Relaxed structures: CuV2F12

Sheets with different numbers of (001) layers were taken from layered CuV2F12, stacked as in the bulk. Indices refer to the conventional cell of the ordered crystal (P-1). Each sheet stands free in vacuum, and its atoms and in-plane lattice relaxed.

CuV2F12 (P-1), spin-polarized, relaxed in rVV10:
{"group": "P-1", "cell": {"a": 4.929, "b": 5.208, "c": 8.59, "alpha": 75.58, "beta": 87.39, "gamma": 62.8}, "sites": [["Cu", "1a", 0, 0, 0], ["F", "2i", 0.1681, 0.2691, 0.2758], ["F", "2i", 0.1949, 0.2524, 0.9306], ["F", "2i", 0.2087, 0.2693, 0.6295], ["F", "2i", 0.2572, 0.7382, 0.8713], ["F", "2i", 0.2819, 0.7434, 0.5637], ["F", "2i", 0.3639, 0.7103, 0.2151], ["V", "2i", 0.2287, 0.5099, 0.7317]]}

A sheet of CuV2F12 (P-1), 1 layer, spin-polarized, relaxed in r2SCAN+D3(BJ):
15
Lattice="4.8678 -0.019 0 -2.3702 4.5942 0 0 0 20.2354" pbc="T T F"
F 0.618 2.138 6.556
F -0.832 4.145 7.055
F 3.309 1.823 7.837
V -0.147 2.834 7.916
F 1.329 3.728 8.384
F 0.558 1.483 9.06
F -0.87 3.587 9.517
Cu 0 0 10.118
F 3.368 0.989 10.718
F 1.94 3.093 11.175
F 1.169 0.848 11.852
V 2.644 1.741 12.32
F -0.811 2.753 12.399
F 3.329 0.431 13.18
F 1.88 2.437 13.679

A sheet of CuV2F12 (P-1), 1 layer, spin-polarized, relaxed in rVV10:
15
Lattice="4.9188 -0.0167 0 -2.3927 4.6428 0 0 0 20.2354" pbc="T T F"
F 0.589 2.132 6.494
F -0.875 4.178 7.01
F 3.326 1.827 7.832
V -0.162 2.856 7.879
F 1.339 3.764 8.318
F 0.581 1.499 9.05
F -0.866 3.626 9.521
Cu 0 0 10.118
F 3.392 1 10.714
F 1.945 3.127 11.185
F 1.187 0.862 11.917
V 2.688 1.77 12.357
F -0.8 2.799 12.404
F 3.401 0.448 13.226
F 1.937 2.494 13.741

A sheet of CuV2F12 (P-1), 2 layers, spin-polarized, relaxed in r2SCAN+D3(BJ):
30
Lattice="4.8697 -0.0115 0 -2.3642 4.5886 0 0 0 28.5283" pbc="T T F"
F 0.633 2.142 6.572
F -0.818 4.146 7.078
F 3.329 1.829 7.855
V -0.129 2.835 7.935
F 1.346 3.729 8.402
F 0.576 1.483 9.077
F -0.851 3.583 9.54
Cu 0.014 0.003 10.136
F 3.379 0.998 10.724
F 1.957 3.098 11.195
F 1.185 0.855 11.869
V 2.664 1.745 12.332
F -0.794 2.747 12.411
F 3.354 0.425 13.177
F 1.905 2.437 13.699
F -1.374 4.55 14.829
F -0.459 1.974 15.351
F 1.325 4.24 16.117
V 0.231 0.654 16.196
F 1.71 1.544 16.659
F -1.426 3.889 17.334
F -0.484 1.401 17.804
Cu 2.881 2.396 18.392
F 1.382 3.404 18.989
F 2.319 0.916 19.451
F -0.815 3.259 20.126
V 0.66 4.153 20.594
F 4.436 0.558 20.674
F 1.349 2.841 21.45
F 2.262 0.257 21.956

A sheet of CuV2F12 (P-1), 2 layers, spin-polarized, relaxed in rVV10:
30
Lattice="4.9205 -0.007 0 -2.3846 4.638 0 0 0 28.5283" pbc="T T F"
F 0.603 2.134 6.486
F -0.866 4.177 7.004
F 3.342 1.833 7.822
V -0.15 2.855 7.872
F 1.35 3.764 8.312
F 0.593 1.498 9.042
F -0.855 3.621 9.515
Cu 0.002 0.001 10.107
F 3.392 1.013 10.691
F 1.949 3.136 11.175
F 1.184 0.869 11.894
V 2.688 1.772 12.337
F -0.802 2.789 12.398
F 3.399 0.435 13.188
F 1.932 2.485 13.727
F -1.389 4.582 14.801
F -0.471 1.993 15.34
F 1.345 4.278 16.13
V 0.24 0.657 16.192
F 1.743 1.56 16.634
F -1.406 3.93 17.353
F -0.464 1.415 17.838
Cu 2.925 2.427 18.421
F 1.398 3.446 19.013
F 2.334 0.93 19.486
F -0.807 3.302 20.216
F 4.507 0.588 20.706
V 0.693 4.212 20.657
F 1.409 2.89 21.524
F 2.324 0.295 22.042
